Relaxed structures: Ca(111) on LiF(001) (rock salt structure)

The metal film is strained to fit the substrate, and the learned potential PET-MAD placed it. DFT then relaxed the substrate's upper half and the film's two nearest planes, with the rest of the film rigid.

The interface (40 Ca, 85 F and 85 Li atoms), relaxed in r2SCAN+rVV10:
210
Lattice="-8.4285 5.619 0 -11.238 -8.4285 0 0 0 31.6607" pbc="T T F"
F -12.643 -7.022 5.5
F -9.834 -7.022 5.5
F -15.453 -4.212 5.5
F -12.643 -4.212 5.5
F -9.834 -4.212 5.5
F -7.024 -4.212 5.5
F -15.453 -1.403 5.5
F -12.643 -1.403 5.5
F -9.834 -1.403 5.5
F -7.024 -1.403 5.5
F -4.215 -1.403 5.5
F -12.643 1.407 5.5
F -9.834 1.407 5.5
F -7.024 1.407 5.5
F -4.215 1.407 5.5
F -9.834 4.216 5.5
F -7.024 4.216 5.5
Li -11.238 -8.426 5.559
Li -14.047 -5.616 5.559
Li -11.238 -5.616 5.559
Li -8.428 -5.616 5.559
Li -16.857 -2.807 5.559
Li -14.047 -2.807 5.559
Li -11.238 -2.807 5.559
Li -8.428 -2.807 5.559
Li -5.619 -2.807 5.559
Li -14.047 0.003 5.559
Li -11.238 0.003 5.559
Li -8.428 0.003 5.559
Li -5.619 0.003 5.559
Li -2.809 0.003 5.559
Li -11.238 2.812 5.559
Li -8.428 2.812 5.559
Li -5.619 2.812 5.559
F -11.238 -8.427 7.512
Li -12.642 -7.022 7.5
Li -9.833 -7.022 7.5
F -14.047 -5.617 7.512
F -11.238 -5.617 7.512
F -8.428 -5.617 7.512
Li -15.452 -4.212 7.5
Li -12.642 -4.212 7.5
Li -9.833 -4.212 7.5
Li -7.023 -4.212 7.5
F -16.857 -2.808 7.512
F -14.047 -2.808 7.512
F -11.238 -2.808 7.512
F -8.428 -2.808 7.512
F -5.619 -2.808 7.512
Li -15.452 -1.403 7.5
Li -12.642 -1.403 7.5
Li -9.833 -1.403 7.5
Li -7.023 -1.403 7.5
Li -4.214 -1.403 7.5
F -14.047 0.002 7.512
F -11.238 0.002 7.512
F -8.428 0.002 7.512
F -5.619 0.002 7.512
F -2.809 0.002 7.512
Li -12.642 1.407 7.5
Li -9.833 1.407 7.5
Li -7.023 1.407 7.5
Li -4.214 1.407 7.5
F -11.238 2.811 7.512
F -8.428 2.811 7.512
F -5.619 2.811 7.512
Li -9.833 4.216 7.5
Li -7.023 4.216 7.5
F -12.643 -7.024 9.497
F -9.833 -7.024 9.497
Li -14.047 -5.619 9.497
Li -11.238 -5.619 9.497
Li -8.428 -5.619 9.497
F -15.452 -4.214 9.497
F -12.643 -4.214 9.497
F -9.833 -4.214 9.497
F -7.024 -4.214 9.497
Li -16.857 -2.809 9.497
Li -14.047 -2.809 9.497
Li -11.238 -2.81 9.497
Li -8.428 -2.809 9.497
Li -5.619 -2.81 9.497
F -15.452 -1.405 9.497
F -12.643 -1.405 9.497
F -9.833 -1.405 9.497
F -7.024 -1.405 9.497
F -4.214 -1.405 9.497
Li -14.047 0 9.497
Li -11.238 0 9.497
Li -8.428 0 9.497
Li -5.619 0 9.497
Li -2.809 0 9.497
Li 0 0 9.497
F -12.643 1.405 9.497
F -9.833 1.405 9.497
F -7.024 1.405 9.497
F -4.214 1.405 9.497
Li -11.238 2.809 9.497
Li -8.428 2.809 9.497
Li -5.619 2.809 9.497
F -9.833 4.214 9.497
F -7.024 4.214 9.497
F -5.62 -2.808 11.427
Li -15.468 -1.387 11.439
F -11.242 -0.006 11.434
F -8.425 0.007 11.437
Li -4.201 1.387 11.437
Li -12.625 -7.029 11.532
Li -9.854 -7.021 11.546
F -14.049 -5.628 11.527
F -11.249 -5.577 11.542
F -8.452 -5.621 11.52
Li -15.453 -4.215 11.524
Li -12.655 -4.211 11.472
Li -9.847 -4.202 11.455
Li -7.026 -4.212 11.466
F -11.261 -2.853 11.523
F -16.858 -2.802 11.532
F -14.066 -2.808 11.515
F -8.462 -2.834 11.461
Li -12.649 -1.392 11.493
Li -9.841 -1.405 11.46
Li -7.018 -1.396 11.462
Li -4.215 -1.408 11.465
F -14.09 -0.027 11.468
F -5.579 0.03 11.476
F -2.79 0 11.516
Li -12.648 1.398 11.46
Li -9.827 1.403 11.46
Li -7.02 1.389 11.482
F -11.204 2.836 11.462
F -5.604 2.804 11.52
F -8.404 2.85 11.523
Li -9.821 4.201 11.451
Li -7.012 4.212 11.475
F -8.423 5.573 11.544
F -12.644 1.409 13.345
F -15.445 -4.22 13.45
F -7.024 -4.197 13.417
Li -5.62 -2.809 13.372
Li -8.379 -2.75 13.416
F -12.666 -1.374 13.413
F -9.837 -1.391 13.409
F -7.023 -1.407 13.352
F -4.211 -1.425 13.418
Li -11.217 0.019 13.391
Li -8.455 -0.021 13.401
F -9.836 1.393 13.402
F -7.013 1.371 13.441
Li -11.29 2.747 13.423
F -12.643 -7.042 13.46
F -9.855 -7.009 13.461
Li -14.05 -5.646 13.537
Li -8.46 -5.556 13.514
Li -16.856 -2.784 13.548
Li -14.07 -2.756 13.488
Li -5.656 -0.07 13.509
Li -2.791 -0.062 13.508
Li -14.006 0.078 13.491
Li -8.414 2.708 13.544
Li -5.596 2.748 13.495
Li -11.248 -5.628 13.614
Li -11.257 -2.715 13.553
Li -0.009 0.001 13.626
F -12.717 -4.171 13.838
F -9.8 -4.115 13.824
F -15.506 -1.344 13.845
F -9.845 4.12 13.838
F -6.927 4.173 13.848
F -4.182 1.339 13.859
Ca -13.283 -4.008 16.436
Ca -9.489 -3.53 16.441
Ca -15.57 -0.982 16.414
Ca -4.021 1.013 16.446
Ca -10.12 3.564 16.442
Ca -6.335 3.997 16.442
Ca -5.6 -2.815 16.898
Ca -11.704 -0.29 16.907
Ca -7.866 0.328 16.896
Ca -11.173 -7.015 16.991
Ca -15.654 -3.167 19.612
Ca -11.709 -2.674 19.73
Ca -13.422 -6.235 19.793
Ca -9.372 -5.658 19.798
Ca -7.854 -2.011 19.828
Ca -3.834 -1.383 19.752
Ca -13.981 0.467 19.834
Ca -6.064 1.655 19.791
Ca -8.335 4.659 19.8
Ca -10.069 1.157 19.859
Ca -15.605 -5.443 22.948
Ca -11.672 -4.881 22.948
Ca -7.738 -4.319 22.948
Ca -17.852 -2.352 22.948
Ca -13.919 -1.79 22.948
Ca -9.986 -1.228 22.948
Ca -6.053 -0.666 22.948
Ca -2.119 -0.105 22.948
Ca -12.233 1.862 22.948
Ca -8.3 2.424 22.948
Ca -11.484 -7.128 26.152
Ca -13.732 -4.038 26.152
Ca -9.799 -3.476 26.152
Ca -5.865 -2.914 26.152
Ca -15.979 -0.947 26.152
Ca -12.046 -0.385 26.152
Ca -8.113 0.176 26.152
Ca -4.18 0.738 26.152
Ca -10.361 3.267 26.152
Ca -6.427 3.829 26.152

The strained film alone (40 Ca atoms), relaxed in r2SCAN+rVV10:
40
Lattice="-8.4285 5.619 0 -11.238 -8.4285 0 0 0 31.6607" pbc="T T F"
Ca -9.531 -3.393 16.647
Ca -3.904 0.842 16.633
Ca -11.206 -7.036 16.698
Ca -13.454 -3.948 16.653
Ca -5.585 -2.816 16.704
Ca -15.692 -0.858 16.656
Ca -11.758 -0.281 16.718
Ca -7.838 0.263 16.709
Ca -10.065 3.37 16.654
Ca -6.151 3.925 16.663
Ca -13.404 -6.24 19.768
Ca -9.469 -5.68 19.769
Ca -15.65 -3.15 19.778
Ca -11.72 -2.586 19.774
Ca -7.806 -2.024 19.783
Ca -3.861 -1.448 19.767
Ca -13.981 0.505 19.788
Ca -10.039 1.094 19.786
Ca -6.097 1.636 19.774
Ca -8.347 4.719 19.786
Ca -15.605 -5.443 22.948
Ca -11.672 -4.881 22.948
Ca -7.738 -4.319 22.948
Ca -17.852 -2.352 22.948
Ca -13.919 -1.79 22.948
Ca -9.986 -1.228 22.948
Ca -6.053 -0.666 22.948
Ca -2.119 -0.105 22.948
Ca -12.233 1.862 22.948
Ca -8.3 2.424 22.948
Ca -11.484 -7.128 26.152
Ca -13.732 -4.038 26.152
Ca -9.799 -3.476 26.152
Ca -5.865 -2.914 26.152
Ca -15.979 -0.947 26.152
Ca -12.046 -0.385 26.152
Ca -8.113 0.176 26.152
Ca -4.18 0.738 26.152
Ca -10.361 3.267 26.152
Ca -6.427 3.829 26.152

The substrate's slab alone (85 F and 85 Li atoms), relaxed in r2SCAN+rVV10:
170
Lattice="-8.4285 5.619 0 -11.238 -8.4285 0 0 0 31.6607" pbc="T T F"
F -12.643 -7.022 5.5
F -9.834 -7.022 5.5
F -15.453 -4.212 5.5
F -12.643 -4.212 5.5
F -9.834 -4.212 5.5
F -7.024 -4.212 5.5
F -15.453 -1.403 5.5
F -12.643 -1.403 5.5
F -9.834 -1.403 5.5
F -7.024 -1.403 5.5
F -4.215 -1.403 5.5
F -12.643 1.407 5.5
F -9.834 1.407 5.5
F -7.024 1.407 5.5
F -4.215 1.407 5.5
F -9.834 4.216 5.5
F -7.024 4.216 5.5
Li -11.238 -8.426 5.559
Li -14.047 -5.616 5.559
Li -11.238 -5.616 5.559
Li -8.428 -5.616 5.559
Li -16.857 -2.807 5.559
Li -14.047 -2.807 5.559
Li -11.238 -2.807 5.559
Li -8.428 -2.807 5.559
Li -5.619 -2.807 5.559
Li -14.047 0.003 5.559
Li -11.238 0.003 5.559
Li -8.428 0.003 5.559
Li -5.619 0.003 5.559
Li -2.809 0.003 5.559
Li -11.238 2.812 5.559
Li -8.428 2.812 5.559
Li -5.619 2.812 5.559
F -11.238 -8.427 7.512
Li -12.642 -7.022 7.5
Li -9.833 -7.022 7.5
F -14.047 -5.617 7.512
F -11.238 -5.617 7.512
F -8.428 -5.617 7.512
Li -15.452 -4.212 7.5
Li -12.642 -4.212 7.5
Li -9.833 -4.212 7.5
Li -7.023 -4.212 7.5
F -16.857 -2.808 7.512
F -14.047 -2.808 7.512
F -11.238 -2.808 7.512
F -8.428 -2.808 7.512
F -5.619 -2.808 7.512
Li -15.452 -1.403 7.5
Li -12.642 -1.403 7.5
Li -9.833 -1.403 7.5
Li -7.023 -1.403 7.5
Li -4.214 -1.403 7.5
F -14.047 0.002 7.512
F -11.238 0.002 7.512
F -8.428 0.002 7.512
F -5.619 0.002 7.512
F -2.809 0.002 7.512
Li -12.642 1.407 7.5
Li -9.833 1.407 7.5
Li -7.023 1.407 7.5
Li -4.214 1.407 7.5
F -11.238 2.811 7.512
F -8.428 2.811 7.512
F -5.619 2.811 7.512
Li -9.833 4.216 7.5
Li -7.023 4.216 7.5
F -12.643 -7.024 9.497
F -9.833 -7.024 9.497
Li -14.047 -5.619 9.497
Li -11.238 -5.619 9.497
Li -8.428 -5.619 9.497
F -15.452 -4.214 9.497
F -12.643 -4.214 9.497
F -9.833 -4.214 9.497
F -7.024 -4.214 9.497
Li -16.857 -2.809 9.497
Li -14.047 -2.809 9.497
Li -11.238 -2.81 9.497
Li -8.428 -2.809 9.497
Li -5.619 -2.81 9.497
F -15.452 -1.405 9.497
F -12.643 -1.405 9.497
F -9.833 -1.405 9.497
F -7.024 -1.405 9.497
F -4.214 -1.405 9.497
Li -14.047 0 9.497
Li -11.238 0 9.497
Li -8.428 0 9.497
Li -5.619 0 9.497
Li -2.809 0 9.497
Li 0 0 9.497
F -12.643 1.405 9.497
F -9.833 1.405 9.497
F -7.024 1.405 9.497
F -4.214 1.405 9.497
Li -11.238 2.809 9.497
Li -8.428 2.809 9.497
Li -5.619 2.809 9.497
F -9.833 4.214 9.497
F -7.024 4.214 9.497
Li -12.646 -7.027 11.489
Li -9.836 -7.027 11.489
F -14.05 -5.622 11.477
F -11.241 -5.622 11.477
F -8.431 -5.622 11.477
Li -15.455 -4.217 11.489
Li -12.646 -4.217 11.489
Li -9.836 -4.217 11.489
Li -7.026 -4.217 11.489
F -16.86 -2.812 11.477
F -14.05 -2.812 11.477
F -11.241 -2.812 11.477
F -8.431 -2.812 11.477
F -5.622 -2.812 11.477
Li -15.455 -1.408 11.489
Li -12.646 -1.408 11.489
Li -9.836 -1.408 11.489
Li -7.027 -1.408 11.489
Li -4.217 -1.408 11.489
F -14.05 -0.003 11.477
F -11.241 -0.003 11.477
F -8.431 -0.003 11.477
F -5.622 -0.003 11.477
F -2.812 -0.003 11.477
F -0.003 -0.003 11.477
Li -12.646 1.402 11.489
Li -9.836 1.402 11.489
Li -7.027 1.402 11.489
Li -4.217 1.402 11.489
F -11.241 2.807 11.477
F -8.431 2.807 11.477
F -5.622 2.807 11.477
Li -9.836 4.211 11.489
Li -7.026 4.211 11.489
Li -14.052 -5.621 13.426
Li -11.242 -5.621 13.426
Li -8.433 -5.621 13.426
Li -16.861 -2.811 13.426
Li -14.052 -2.811 13.426
Li -11.242 -2.811 13.426
Li -8.433 -2.811 13.426
Li -5.623 -2.811 13.426
Li -14.052 -0.002 13.426
Li -11.242 -0.002 13.426
Li -8.433 -0.002 13.426
Li -5.623 -0.002 13.426
Li -2.814 -0.002 13.426
Li -0.004 -0.002 13.426
Li -11.242 2.808 13.426
Li -8.433 2.808 13.426
Li -5.623 2.808 13.426
F -12.645 -7.03 13.485
F -9.835 -7.03 13.485
F -15.454 -4.221 13.485
F -12.645 -4.221 13.485
F -9.835 -4.221 13.485
F -7.026 -4.221 13.485
F -15.454 -1.411 13.485
F -12.645 -1.411 13.485
F -9.835 -1.411 13.485
F -7.026 -1.411 13.485
F -4.216 -1.411 13.485
F -12.645 1.398 13.485
F -9.835 1.398 13.485
F -7.026 1.398 13.485
F -4.216 1.398 13.485
F -9.835 4.208 13.485
F -7.026 4.208 13.485

The strained film alone (40 Ca atoms), relaxed in r2SCAN+rVV10:
40
Lattice="-8.4285 5.619 0 -11.238 -8.4285 0 0 0 31.6607" pbc="T T F"
Ca -11.044 -6.81 15.799
Ca -17.225 -4.282 15.799
Ca -13.291 -3.72 15.799
Ca -9.358 -3.158 15.799
Ca -5.425 -2.596 15.799
Ca -15.539 -0.629 15.799
Ca -11.606 -0.067 15.799
Ca -7.672 0.495 15.799
Ca -3.739 1.056 15.799
Ca -9.92 3.585 15.799
Ca -13.26 -6.031 18.933
Ca -9.326 -5.469 18.933
Ca -15.507 -2.94 18.933
Ca -11.574 -2.378 18.933
Ca -7.641 -1.816 18.933
Ca -3.707 -1.254 18.933
Ca -13.822 0.712 18.933
Ca -9.888 1.274 18.933
Ca -5.955 1.836 18.933
Ca -8.203 4.926 18.933
Ca -15.429 -5.247 22.134
Ca -11.495 -4.685 22.134
Ca -7.562 -4.123 22.134
Ca -17.676 -2.157 22.134
Ca -13.743 -1.595 22.134
Ca -9.81 -1.033 22.134
Ca -5.876 -0.471 22.134
Ca -1.943 0.091 22.134
Ca -12.057 2.058 22.134
Ca -8.124 2.619 22.134
Ca -11.308 -6.933 25.337
Ca -13.556 -3.843 25.337
Ca -9.622 -3.281 25.337
Ca -5.689 -2.719 25.337
Ca -15.803 -0.752 25.337
Ca -11.87 -0.19 25.337
Ca -7.937 0.372 25.337
Ca -4.003 0.934 25.337
Ca -10.184 3.462 25.337
Ca -6.251 4.024 25.337
